Relaxed crystal structures

AlS (R3m), relaxed in r2SCAN+D4:
{"group": "R3m", "cell": {"a": 3.562, "c": 23.923}, "sites": [["Al", "3a", 0, 0, 0], ["Al", "3a", 0, 0, 0.1081], ["S", "3a", 0, 0, 0.2896], ["S", "3a", 0, 0, 0.4851]]}
